Relaxed crystal structures

CaRe2N4 (Pnnm), relaxed in r2SCAN:
{"group": "Pnnm", "cell": {"a": 11.996, "b": 4.827, "c": 2.883}, "sites": [["Ca", "2a", 0, 0, 0], ["Re", "4g", 0.7527, 0.3334, 0], ["N", "4g", 0.1482, 0.33, 0], ["N", "4g", 0.3556, 0.3354, 0]]}

CaWN2 (R3m), relaxed in r2SCAN:
{"group": "R3m", "cell": {"a": 3.003, "c": 17.43}, "sites": [["Ca", "3a", 0, 0, 0], ["W", "3a", 0, 0, 0.8282], ["N", "3a", 0, 0, 0.4229], ["N", "3a", 0, 0, 0.5678]]}

CaWN2 (I-42d), relaxed in r2SCAN:
{"group": "I-42d", "cell": {"a": 5.807, "c": 6.611}, "sites": [["W", "4a", 0, 0, 0], ["Ca", "4b", 0, 0, 0.5], ["N", "8d", 0.1734, 0.25, 0.125]]}
